Relaxed crystal structures

Ta3WTe2S6 (Imm2), relaxed in vdW-DF3-opt2:
{"group": "Imm2", "cell": {"a": 3.31, "b": 25.918, "c": 5.818}, "sites": [["Ta", "2a", 0, 0, 0], ["Ta", "4d", 0, 0.2505, -0.0033], ["W", "2b", 0, 0.5, 0.0055], ["Te", "4d", 0, 0.329, 0.669], ["S", "4d", 0, 0.0583, 0.3407], ["S", "4d", 0, 0.1921, 0.6642], ["S", "4d", 0, 0.4403, 0.3302]]}

Ta2NbMoTe8 (Imm2), relaxed in vdW-DF3-opt2:
{"group": "Imm2", "cell": {"a": 3.653, "b": 26.838, "c": 6.333}, "sites": [["Ta", "4d", 0, 0.2498, 0], ["Nb", "2a", 0, 0, 0.0066], ["Mo", "2b", 0, 0.5, 0.9903], ["Te", "4d", 0, 0.0651, 0.6616], ["Te", "4d", 0, 0.182, 0.3337], ["Te", "4d", 0, 0.3185, 0.3325], ["Te", "4d", 0, 0.4317, 0.6686]]}

Ta2NbMoTe8 (Pm), relaxed in vdW-DF3-opt2:
{"group": "Pm", "cell": {"a": 6.593, "b": 3.529, "c": 13.408, "beta": 90.75}, "sites": [["Ta", "1a", 0.197, 0, 0.007], ["Ta", "1b", 0.8287, 0.5, 0.9967], ["Nb", "1b", 0.3298, 0.5, 0.5083], ["Mo", "1a", 0.6898, 0, 0.4954], ["Te", "1a", 0.5856, 0, 0.1096], ["Te", "1b", 0.4402, 0.5, 0.8946], ["Te", "1b", 0.0922, 0.5, 0.1597], ["Te", "1a", 0.9327, 0, 0.8439], ["Te", "1b", 0.5907, 0.5, 0.3481], ["Te", "1a", 0.4382, 0, 0.6575], ["Te", "1a", 0.0713, 0, 0.3969], ["Te", "1b", 0.9365, 0.5, 0.6055]]}

CuTa2Te4 (Pm), relaxed in vdW-DF3-opt2:
{"group": "Pm", "cell": {"a": 6.668, "b": 3.618, "c": 7.386, "beta": 108.12}, "sites": [["Cu", "1a", 0, 0, 0], ["Ta", "1a", 0.2327, 0, 0.4295], ["Ta", "1b", 0.5901, 0.5, 0.416], ["Te", "1a", 0.4072, 0, 0.1277], ["Te", "1a", 0.9115, 0, 0.6348], ["Te", "1b", 0.4305, 0.5, 0.716], ["Te", "1b", 0.9073, 0.5, 0.2171]]}

Zr2TaTe6 (C2/m), relaxed in vdW-DF3-opt2:
{"group": "C2/m", "cell": {"a": 14.962, "b": 3.831, "c": 9.425, "beta": 108.89}, "sites": [["Zr", "4i", 0.3347, 0, 0.6682], ["Ta", "2a", 0, 0, 0], ["Te", "4i", 0.017, 0, 0.3068], ["Te", "4i", 0.3136, 0, 0.3517], ["Te", "4i", 0.3585, 0, 0.9836]]}

KTa2Te4 (C2/m), relaxed in vdW-DF3-opt2:
{"group": "C2/m", "cell": {"a": 17.825, "b": 3.601, "c": 6.575, "beta": 103.71}, "sites": [["K", "2a", 0, 0, 0], ["Ta", "4i", 0.2541, 0, 0.3206], ["Te", "4i", 0.1277, 0, 0.505], ["Te", "4i", 0.3344, 0, 0.985]]}

TaTe2 (P-3m1), relaxed in vdW-DF3-opt2:
{"group": "P-3m1", "cell": {"a": 3.677, "c": 6.815}, "sites": [["Ta", "1a", 0, 0, 0], ["Te", "2d", "1/3", "2/3", 0.2675]]}
